Relaxed structures from a DFT study of HCOOH adsorbed on bare NiSi(010), in the setting Pnma, whose b is the shortest axis

They can include metastable forms and reference structures, such as a clean host or a free molecule. Learned potentials proposed many of the starting structures, and made any amorphous part.

A slab (CH2Ni40O2Si40), relaxed in r2SCAN+rVV10 with the first 32 atoms held:
85
Lattice="10.1792 0 0 0 11.0949 0 0 0 24" pbc="T T F"
Si 4.181 0.468 5
Si 9.271 0.468 5
Si 1.636 2.305 5
Si 6.726 2.305 5
Ni 5.048 3.819 5
Ni 10.138 3.819 5
Ni 2.503 4.502 5
Ni 7.593 4.502 5
Si 4.181 6.016 5
Si 9.271 6.016 5
Si 1.636 7.853 5
Si 6.726 7.853 5
Ni 5.048 9.367 5
Ni 10.138 9.367 5
Ni 2.503 10.049 5
Ni 7.593 10.049 5
Ni 2.586 1.046 6.674
Ni 7.676 1.046 6.674
Ni 0.041 1.728 6.674
Ni 5.131 1.728 6.674
Si 3.453 3.242 6.674
Si 8.543 3.242 6.674
Si 0.908 5.079 6.674
Si 5.998 5.079 6.674
Ni 2.586 6.593 6.674
Ni 7.676 6.593 6.674
Ni 0.041 7.276 6.674
Ni 5.131 7.276 6.674
Si 3.453 8.79 6.674
Si 8.543 8.79 6.674
Si 0.908 10.627 6.674
Si 5.998 10.627 6.674
Si 9.274 0.474 8.342
Si 1.639 2.301 8.345
Si 6.71 2.29 8.346
Ni 5.038 3.793 8.345
Ni 2.491 4.49 8.338
Si 4.165 5.98 8.294
Si 9.268 5.974 8.312
Si 1.625 7.893 8.317
Si 6.725 7.904 8.295
Ni 5.033 9.389 8.334
Ni 2.497 10.082 8.324
Ni 7.582 10.07 8.328
Si 4.198 0.493 8.369
Ni 10.129 3.799 8.356
Ni 7.58 4.475 8.371
Ni 10.113 9.394 8.392
Ni 2.595 6.622 9.949
Ni 7.655 6.613 9.915
Ni 0.013 7.276 9.94
Ni 5.113 7.275 9.889
Ni 7.682 1.037 9.995
Ni 2.603 1.069 10.034
Ni 0.048 1.706 10.037
Si 3.502 3.242 10.04
Si 0.925 5.123 9.993
Si 5.964 5.119 9.974
Si 3.432 8.784 9.976
Si 8.469 8.781 10.039
Si 0.948 10.652 10.048
Ni 5.16 1.682 10.124
Si 8.533 3.194 10.062
Si 6.028 10.593 10.058
Ni 10.111 3.884 11.514
Ni 2.525 4.592 11.516
Ni 7.537 4.57 11.476
Ni 4.982 9.273 11.531
Ni 10.098 9.33 11.473
Si 4.153 0.318 11.648
Si 9.238 0.332 11.623
Si 1.673 2.493 11.582
Ni 5.043 3.885 11.557
Si 9.276 5.99 11.581
Si 6.677 7.768 11.633
Si 1.635 7.861 11.606
Ni 2.453 9.978 11.573
Si 6.777 2.396 11.725
Si 4.276 6.046 11.655
Ni 7.491 9.93 11.683
O 8.913 1.179 13.058
C 7.551 1.367 13.248
O 7.002 0.011 13.346
H 6.028 0.051 13.369
H 7.401 1.86 14.213

A slab (CH2Ni40O2Si40), relaxed in rev-vdW-DF2 with the first 32 atoms held:
85
Lattice="10.2708 0 0 0 11.1947 0 0 0 24.216" pbc="T T F"
Si 4.219 0.472 5.045
Si 9.354 0.472 5.045
Si 1.651 2.326 5.045
Si 6.787 2.326 5.045
Ni 5.093 3.853 5.045
Ni 10.229 3.853 5.045
Ni 2.526 4.543 5.045
Ni 7.661 4.543 5.045
Si 4.219 6.07 5.045
Si 9.354 6.07 5.045
Si 1.651 7.924 5.045
Si 6.787 7.924 5.045
Ni 5.093 9.451 5.045
Ni 10.229 9.451 5.045
Ni 2.526 10.139 5.045
Ni 7.661 10.139 5.045
Ni 2.609 1.055 6.734
Ni 7.745 1.055 6.734
Ni 0.041 1.744 6.734
Ni 5.177 1.744 6.734
Si 3.484 3.271 6.734
Si 8.62 3.271 6.734
Si 0.916 5.125 6.734
Si 6.052 5.125 6.734
Ni 2.609 6.652 6.734
Ni 7.745 6.652 6.734
Ni 0.041 7.341 6.734
Ni 5.177 7.341 6.734
Si 3.484 8.869 6.734
Si 8.62 8.869 6.734
Si 0.916 10.723 6.734
Si 6.052 10.723 6.734
Si 4.183 6.012 8.346
Si 6.77 8.006 8.334
Si 9.345 0.509 8.436
Si 1.632 2.284 8.448
Si 6.751 2.295 8.428
Ni 5.073 3.812 8.425
Ni 10.219 3.814 8.426
Ni 2.507 4.501 8.418
Ni 7.641 4.499 8.421
Si 9.355 5.998 8.351
Si 1.633 7.986 8.371
Ni 5.074 9.501 8.42
Ni 2.517 10.184 8.405
Ni 7.648 10.181 8.394
Si 4.222 0.521 8.468
Ni 10.201 9.501 8.461
Ni 7.734 6.668 9.884
Ni 5.158 7.335 9.909
Si 6.026 5.179 10.019
Ni 2.61 6.683 9.988
Ni 0.018 7.333 9.961
Si 3.47 8.854 10.047
Ni 7.737 1.083 10.111
Si 0.933 5.165 10.061
Si 8.548 8.833 10.078
Ni 2.613 1.08 10.182
Ni 0.015 1.725 10.198
Si 3.533 3.264 10.158
Si 8.629 3.292 10.162
Si 0.942 10.744 10.161
Si 6.144 10.654 10.195
Ni 5.201 1.678 10.269
Ni 5.094 3.975 11.643
Ni 10.191 3.986 11.642
Ni 2.543 4.671 11.612
Ni 7.602 4.744 11.575
Ni 5.053 9.266 11.622
Ni 10.17 9.362 11.56
Si 4.214 0.22 11.745
Si 9.246 0.286 11.736
Si 1.645 2.551 11.722
Si 9.394 6.139 11.708
Si 4.314 6.152 11.735
Si 6.751 7.669 11.725
Si 1.639 7.875 11.704
Ni 2.468 10.017 11.669
Si 6.848 2.522 11.789
Ni 7.575 9.838 11.808
O 7.463 1.914 13.253
C 8.37 0.871 13.418
O 7.616 10.821 13.665
H 6.75 11.074 14.048
H 8.985 1.083 14.306

A slab (CH2Ni40O2Si40), relaxed in vdW-DF2 with the first 32 atoms held:
85
Lattice="10.5823 0 0 0 11.5342 0 0 0 24.9504" pbc="T T F"
Si 4.347 0.486 5.198
Si 9.638 0.486 5.198
Si 1.701 2.396 5.198
Si 6.992 2.396 5.198
Ni 5.248 3.97 5.198
Ni 10.54 3.97 5.198
Ni 2.602 4.68 5.198
Ni 7.894 4.68 5.198
Si 4.347 6.254 5.198
Si 9.638 6.254 5.198
Si 1.701 8.164 5.198
Si 6.992 8.164 5.198
Ni 5.248 9.738 5.198
Ni 10.54 9.738 5.198
Ni 2.602 10.447 5.198
Ni 7.894 10.447 5.198
Ni 2.688 1.087 6.938
Ni 7.98 1.087 6.938
Ni 0.043 1.796 6.938
Ni 5.334 1.796 6.938
Si 3.59 3.37 6.938
Si 8.881 3.37 6.938
Si 0.944 5.28 6.938
Si 6.236 5.28 6.938
Ni 2.688 6.854 6.938
Ni 7.98 6.854 6.938
Ni 0.043 7.564 6.938
Ni 5.334 7.564 6.938
Si 3.59 9.138 6.938
Si 8.881 9.138 6.938
Si 0.944 11.048 6.938
Si 6.236 11.048 6.938
Si 9.614 0.477 8.648
Si 6.947 2.408 8.64
Si 4.293 6.219 8.613
Si 9.614 6.212 8.631
Si 1.661 8.207 8.639
Si 6.961 8.221 8.612
Ni 2.616 10.443 8.639
Ni 7.895 10.438 8.636
Si 4.347 0.489 8.68
Si 1.67 2.404 8.654
Ni 5.247 3.978 8.666
Ni 10.551 3.987 8.666
Ni 2.605 4.636 8.661
Ni 7.895 4.633 8.685
Ni 5.25 9.786 8.67
Ni 10.533 9.792 8.711
Ni 7.962 1.129 10.346
Si 6.205 5.363 10.333
Ni 7.938 6.899 10.277
Ni 5.277 7.533 10.28
Ni 2.688 1.136 10.385
Ni 0.018 1.747 10.429
Si 3.647 3.306 10.412
Si 8.915 3.314 10.416
Si 0.981 5.346 10.373
Ni 2.659 6.923 10.357
Ni 10.578 7.534 10.352
Si 3.588 9.109 10.359
Si 8.822 9.082 10.387
Si 0.996 11.115 10.404
Ni 5.345 1.696 10.519
Si 6.333 11.034 10.454
Ni 7.854 4.748 11.802
Ni 10.479 9.773 11.832
Ni 5.261 4.027 11.905
Ni 10.54 4.027 11.892
Ni 2.624 4.686 11.883
Ni 5.207 9.693 11.902
Ni 2.567 10.399 11.933
Si 9.512 0.354 12.032
Si 9.632 6.157 12.029
Si 1.645 8.279 12.032
Si 4.319 0.309 12.106
Si 1.699 2.551 12.052
Si 7.044 2.563 12.084
Si 4.382 6.178 12.068
Si 6.875 8.079 12.064
Ni 7.819 10.205 12.084
O 7.663 1.954 13.56
C 8.645 0.954 13.732
O 7.947 11.2 14.059
H 7.129 11.426 14.541
H 9.263 1.229 14.589
